Relaxed structures: Pmn21 AgCu2PS4(110) on P-3m1 La2O3(0001)

2 cells of AgCu2PS4(110) on 9 of La2O3(0001), with [1-11] along [11-20]; the film is strained by +3.8% and −4.3% in the plane and +0.0% along its normal. The learned potential PET-MAD placed the film on the substrate, for up to three pairs of terminations. DFT then relaxed up to 6 Å on each side of the interface, with the rest of the substrate held and the rest of the film rigid, and the same atoms of each slab alone.

The interface (16 Ag, 32 Cu, 54 La, 81 O, 16 P and 64 S atoms), relaxed in r2SCAN+rVV10:
263
Lattice="11.7723 0 0 -5.8861 10.1951 0 0 0 50.4" pbc="T T F"
O -0.001 2.262 6.881
O 3.923 2.262 6.881
O 7.847 2.262 6.881
O -1.963 5.66 6.881
O 1.961 5.66 6.881
O 5.885 5.66 6.881
O -3.925 9.059 6.881
O -0.001 9.059 6.881
O 3.923 9.059 6.881
La 1.959 1.127 7.509
La 5.883 1.127 7.509
La 9.807 1.127 7.509
La -0.003 4.525 7.509
La 3.921 4.525 7.509
La 7.845 4.525 7.509
La -1.965 7.924 7.509
La 1.959 7.924 7.509
La 5.883 7.924 7.509
O 0.003 0.007 9.044
O 3.927 0.007 9.044
O 7.851 0.007 9.044
O -1.959 3.405 9.044
O 1.965 3.405 9.044
O 5.889 3.405 9.044
O -3.921 6.803 9.044
O 0.003 6.803 9.044
O 3.927 6.803 9.044
La -0.003 2.263 10.539
La 3.921 2.263 10.539
La 7.846 2.263 10.539
La -1.965 5.662 10.539
La 1.959 5.662 10.539
La 5.883 5.662 10.539
La -3.927 9.06 10.539
La -0.003 9.06 10.539
La 3.921 9.06 10.539
O 1.964 1.134 11.212
O 5.888 1.134 11.212
O 9.812 1.134 11.212
O 0.002 4.532 11.212
O 3.926 4.532 11.212
O 7.85 4.532 11.212
O -1.96 7.931 11.212
O 1.964 7.931 11.212
O 5.888 7.931 11.212
O 0 2.266 12.978
O 3.924 2.266 12.978
O 7.848 2.266 12.978
O -1.962 5.664 12.978
O 1.962 5.664 12.978
O 5.886 5.664 12.978
O -3.924 9.062 12.978
O 0 9.062 12.978
O 3.924 9.062 12.978
La 1.962 1.133 13.636
La 5.886 1.133 13.636
La 9.81 1.133 13.636
La 0 4.531 13.636
La 3.924 4.531 13.636
La 7.848 4.531 13.636
La -1.962 7.929 13.636
La 1.962 7.929 13.636
La 5.886 7.929 13.636
O 0 0 15.127
O 3.924 0 15.127
O 7.848 0 15.127
O -1.962 3.398 15.127
O 1.962 3.398 15.127
O 5.886 3.398 15.127
O -3.924 6.797 15.127
O 0 6.797 15.127
O 3.924 6.797 15.127
La 0 2.266 16.617
La 3.924 2.266 16.617
La 7.848 2.266 16.617
La -1.962 5.664 16.617
La 1.962 5.664 16.617
La 5.886 5.664 16.617
La -3.924 9.062 16.617
La 0 9.062 16.617
La 3.924 9.062 16.617
O 1.962 1.133 17.275
O 5.886 1.133 17.275
O 9.81 1.133 17.275
O 0 4.531 17.275
O 3.924 4.531 17.275
O 7.848 4.531 17.275
O -1.962 7.929 17.275
O 1.962 7.929 17.275
O 5.886 7.929 17.275
O -1.966 5.651 19.018
O 1.95 5.718 19.009
O 0.038 9.036 19.01
O 3.896 9.046 19.047
O 3.911 2.246 19.12
O 0.015 2.288 19.121
O 7.837 2.27 19.078
O 5.891 5.663 19.06
O -3.914 9.068 19.124
La 5.885 1.079 19.725
La 9.808 1.113 19.704
La 7.856 4.546 19.71
La 0.017 4.583 19.707
La 3.888 4.561 19.73
La -1.921 7.91 19.708
La 1.962 7.932 19.732
La 5.861 7.929 19.722
La 1.952 1.131 19.754
O 5.79 10.155 21.044
O 7.838 0.049 21.185
O 1.949 3.721 21.165
O 3.935 6.741 21.187
O -1.723 9.95 21.193
O 5.854 3.409 21.324
O -2.006 3.507 21.259
O -3.846 6.697 21.256
O -0.129 6.773 21.285
La 0.009 2.328 22.528
La -3.899 9.076 22.533
O 2.072 1.21 22.592
La 3.908 9.082 22.643
La 7.845 2.185 22.671
La -1.949 5.635 22.739
La 4.056 2.364 22.785
La 1.952 5.646 22.799
La 5.85 5.689 22.759
La -0.068 9.034 22.819
O 9.888 1.147 23.148
O 5.906 8.002 23.094
O 1.967 7.96 23.206
O 5.91 1.105 23.369
O 0.009 4.466 23.356
O 3.932 4.576 23.449
O -2.107 7.946 23.508
O 7.748 4.452 23.552
S 0.812 0.545 25.393
Cu 7.497 4.061 25.409
Ag -3.469 7.444 25.387
S -2.162 5.354 25.749
S 5.825 7.162 25.706
S 8.557 2.02 25.76
Ag -0.791 2.434 25.89
S 3.561 2.273 26.324
Cu 5.295 9.271 26.279
S 0.596 7.383 26.359
P 2.242 0.767 26.881
P -0.667 5.857 26.989
S -2.542 9.209 26.962
S 0.548 4.165 27.096
Cu 2.76 4.163 27.092
Cu -0.323 9.249 27.08
S 6.486 4.327 27.349
S 3.409 9.409 27.353
P 8.434 1.096 27.548
P 5.625 6.201 27.514
S 3.596 5.993 27.904
S 6.428 0.838 27.985
Cu 5.051 2.701 28.023
Cu 2.077 7.729 28.05
S 1.323 1.065 28.716
Cu -0.207 2.77 28.728
Cu -3.093 7.879 28.711
S -1.557 6.213 28.823
S 9.402 2.167 29.068
Ag 8.381 4.478 29.088
S 6.522 7.269 29.07
Ag 5.324 9.499 29.078
Ag 2.976 4.675 30.044
Ag 0.01 9.738 30.112
S 4.351 2.6 30.211
S 1.417 7.689 30.223
Cu 2.724 1.045 30.542
S 0.56 4.025 30.532
S -2.383 9.122 30.532
Cu -0.164 6.145 30.622
Cu 9.057 1.324 31.14
Cu 6.114 6.422 31.14
S 7.078 4.386 31.396
S 4.135 9.483 31.396
P 5.777 2.803 31.734
P 2.834 7.9 31.734
S 6.92 1.09 31.85
S 3.977 6.188 31.85
S 1.184 1.184 32.195
S -1.759 6.282 32.195
P 0.314 3.046 32.333
P -2.629 8.143 32.333
S 10.06 2.738 32.656
S 7.117 7.835 32.656
Cu 8.776 4.572 32.954
Cu 5.833 9.669 32.954
S 4.826 3.077 33.543
S 1.882 8.175 33.543
Cu 3.403 4.839 33.562
Cu 0.46 9.936 33.562
S 1.243 4.14 33.846
S -1.7 9.237 33.846
Ag 3.038 1.262 33.944
Ag 0.095 6.359 33.944
Ag 9.509 1.619 34.899
Ag 6.566 6.717 34.899
S 7.913 4.632 35.048
S 4.97 9.729 35.048
S 7.072 0.987 35.349
Cu 6.266 3.101 35.341
S 4.129 6.085 35.349
Cu 3.323 8.199 35.341
Cu 0.853 3.385 35.958
Cu -2.09 8.482 35.958
S 1.817 1.348 36.214
S -1.126 6.446 36.214
P -2.427 4.863 36.552
P -5.37 9.961 36.552
S -1.284 3.15 36.668
S -4.227 8.248 36.668
S 4.753 3.245 37.013
S 1.81 8.342 37.013
P 6.825 0.008 37.151
P 3.882 5.106 37.151
S 1.857 4.798 37.474
S -1.087 9.895 37.474
Cu 3.515 1.534 37.772
Cu 0.572 6.632 37.772
S 11.337 0.04 38.361
Cu 9.915 1.801 38.38
S 8.394 5.138 38.361
Cu 6.972 6.899 38.38
S 7.753 1.124 38.651
Ag 6.653 3.348 38.714
S 4.81 6.222 38.651
Ag 3.71 8.446 38.714
S 2.553 1.599 39.813
Ag 1.219 3.735 39.765
S -0.391 6.696 39.813
Ag -1.724 8.832 39.765
Cu 0.955 0.031 40.218
S -1.216 2.975 40.218
Cu -1.988 5.129 40.218
S -4.159 8.072 40.218
Cu 7.285 0.577 40.792
S 5.156 3.514 40.844
Cu 4.342 5.675 40.792
S 2.213 8.612 40.844
P 3.957 1.913 41.344
P 1.014 7.011 41.344
S 5.158 0.248 41.551
Cu 7.169 3.308 41.644
S 2.215 5.346 41.551
Cu 4.226 8.406 41.644
S 11.232 0.122 41.938
S 8.289 5.22 41.938
P 10.299 1.973 42.032
P 7.356 7.07 42.032
S 8.327 1.643 42.507
S 5.384 6.74 42.507
Cu 1.29 3.631 42.596
Cu -1.653 8.728 42.596
Ag 1.793 0.199 42.987
Ag -1.15 5.297 42.987
S 3.055 2.299 43.136
S 0.112 7.396 43.136
S -0.591 2.977 43.594
S -3.534 8.074 43.594

The strained slab of Pmn21 AgCu2PS4(110) alone (16 Ag, 32 Cu, 16 P and 64 S atoms), relaxed in r2SCAN+rVV10:
128
Lattice="11.7723 0 0 -5.8861 10.1951 0 0 0 32" pbc="T T F"
S 1.019 0.527 6.862
S -1.924 5.625 6.862
S 8.642 2.12 7.279
S 5.699 7.217 7.279
Ag -0.685 2.19 7.463
Ag -3.628 7.287 7.463
Cu 8.328 4.303 7.829
Cu 5.385 9.4 7.829
S 3.605 2.327 7.977
S 0.663 7.424 7.977
P 2.305 0.801 8.442
P -0.638 5.899 8.442
S 0.491 4.152 8.546
S -2.453 9.249 8.546
Cu 2.691 4.179 8.737
Cu -0.253 9.277 8.736
S 6.394 4.368 8.861
S 3.451 9.465 8.86
P 8.508 1.156 9.073
P 5.565 6.253 9.074
S 6.507 0.908 9.534
S 3.564 6.005 9.535
Cu 5.074 2.707 9.663
Cu 2.132 7.804 9.663
S 1.312 1.054 10.261
Cu -0.149 2.799 10.259
S -1.631 6.151 10.261
Cu -3.092 7.896 10.259
S 9.458 2.191 10.631
Ag 8.262 4.415 10.645
S 6.515 7.289 10.631
Ag 5.318 9.512 10.644
Ag 2.948 4.659 11.646
Ag 0.005 9.757 11.645
S 4.332 2.594 11.788
S 1.388 7.692 11.788
Cu 2.693 1.042 12.088
S 0.544 4.032 12.087
Cu -0.249 6.14 12.088
S -2.399 9.129 12.087
Cu 9.04 1.331 12.696
Cu 6.097 6.429 12.696
S 7.062 4.393 12.951
S 4.119 9.49 12.951
P 5.761 2.81 13.29
P 2.818 7.907 13.29
S 6.904 1.097 13.405
S 3.961 6.194 13.405
S 1.168 1.191 13.75
S -1.775 6.289 13.75
P 0.297 3.053 13.888
P -2.646 8.15 13.888
S 10.044 2.745 14.212
S 7.101 7.842 14.212
Cu 8.76 4.579 14.51
Cu 5.817 9.676 14.51
S 4.809 3.084 15.098
Cu 3.387 4.846 15.118
S 1.866 8.182 15.098
Cu 0.444 9.943 15.118
S 1.226 4.147 15.402
S -1.717 9.244 15.402
Ag 3.022 1.268 15.5
Ag 0.079 6.366 15.5
Ag 9.493 1.627 16.454
Ag 6.55 6.724 16.454
S 7.896 4.639 16.604
S 4.953 9.736 16.604
S 7.055 0.994 16.905
Cu 6.25 3.108 16.897
S 4.112 6.092 16.905
Cu 3.307 8.206 16.897
Cu 0.836 3.392 17.514
Cu -2.107 8.489 17.514
S 1.801 1.355 17.769
S -1.142 6.453 17.769
P -2.443 4.87 18.108
P -5.386 9.968 18.108
S -1.3 3.157 18.223
S -4.243 8.255 18.223
S 4.736 3.252 18.568
S 1.793 8.349 18.568
P 6.809 0.015 18.706
P 3.866 5.113 18.706
S 1.84 4.805 19.03
S -1.103 9.902 19.03
Cu 3.499 1.541 19.328
Cu 0.556 6.639 19.328
S 11.321 0.047 19.916
Cu 9.898 1.808 19.936
S 8.378 5.145 19.916
Cu 6.955 6.906 19.936
S 7.736 1.131 20.207
S 4.793 6.229 20.207
Ag 6.636 3.355 20.27
Ag 3.693 8.453 20.27
Ag 1.203 3.742 21.321
Ag -1.741 8.839 21.321
S 2.536 1.606 21.368
S -0.407 6.703 21.368
Cu 0.939 0.038 21.773
S -1.233 2.982 21.773
Cu -2.004 5.136 21.773
S -4.176 8.079 21.773
Cu 7.269 0.584 22.348
Cu 4.326 5.682 22.348
S 5.14 3.521 22.4
S 2.197 8.619 22.4
P 3.941 1.92 22.899
P 0.997 7.018 22.899
S 5.142 0.255 23.106
S 2.199 5.353 23.106
Cu 7.153 3.315 23.199
Cu 4.21 8.412 23.199
S 11.216 0.129 23.494
S 8.273 5.227 23.494
P 10.282 1.98 23.588
P 7.339 7.077 23.588
S 8.311 1.65 24.063
S 5.367 6.747 24.063
Cu 1.274 3.638 24.152
Cu -1.669 8.735 24.152
Ag 1.777 0.206 24.543
Ag -1.166 5.304 24.543
S 3.039 2.306 24.691
S 0.096 7.403 24.691
S -0.607 2.984 25.149
S -3.55 8.081 25.149
